Relaxed structures: Pt on CdZnTe2(001)

The contact is strained to fit the semiconductor's face, in one or more orientations, and the learned potential PET-MAD chose the terminations. DFT then relaxed each cell, with the semiconductor's middle held.

A periodic cell with two interfaces (Cd9Pt32Te15Zn9), relaxed in r2SCAN:
65
Lattice="4.4678 4.4678 0 -4.4678 4.4678 0 0.9736 2.0415 37.1774" pbc="T T T"
Te -2.234 4.468 0
Te 2.234 4.468 0
Cd -2.234 6.702 1.724
Cd 2.234 6.702 1.724
Te 0 2.234 3.447
Te 0 6.702 3.447
Zn 0 4.468 4.912
Zn 0 8.936 4.912
Te -2.234 4.468 6.376
Te 2.234 4.468 6.376
Cd -2.232 6.709 8.076
Cd 2.261 6.667 8.152
Te -0.03 6.542 9.799
Te 0.057 2.591 9.901
Pt -0.404 4.691 11.681
Pt -3.12 5.772 11.848
Zn 0.466 7.729 12.049
Zn 2.1 3.856 12.163
Zn 3.187 6.641 12.2
Pt 1.322 5.766 13.674
Pt -1.291 6.577 13.737
Pt -2.251 3.989 13.771
Pt 3.959 4.819 13.787
Pt 0.42 3.069 13.888
Pt 3.063 6.625 15.729
Pt 0.435 7.497 15.743
Pt 2.256 3.923 15.764
Pt -0.448 4.851 15.755
Pt -3.157 5.726 15.768
Pt 0.421 3.058 17.653
Pt -2.271 3.93 17.666
Pt 4.01 4.846 17.677
Pt 1.352 5.712 17.674
Pt -1.345 6.59 17.679
Pt 2.239 3.93 19.565
Pt -0.459 4.825 19.556
Pt -3.146 5.737 19.568
Pt 3.116 6.64 19.566
Pt 0.436 7.495 19.568
Pt -1.324 6.605 21.444
Pt 0.393 3.105 21.499
Pt 4.033 4.863 21.465
Pt 1.358 5.734 21.506
Pt 2.211 8.36 21.511
Pt -3.171 5.711 23.339
Pt 2.239 4.018 23.387
Pt -0.429 4.8 23.549
Pt 0.486 7.532 23.545
Pt 3.162 6.676 23.63
Te -1.538 6.649 25.094
Cd 1.443 5.646 25.457
Cd -0.137 9.477 25.498
Cd -1.101 3.557 26.003
Te 1.034 4.236 27.9
Te 1.121 8.69 27.866
Zn 0.927 6.443 29.335
Zn 1 1.943 29.355
Te -1.26 6.509 30.801
Te 3.207 6.509 30.801
Cd -1.26 4.275 32.525
Cd 3.207 4.275 32.525
Te 0.974 4.275 34.248
Te 0.974 8.743 34.248
Zn 0.974 2.041 35.713
Zn 0.974 6.509 35.713
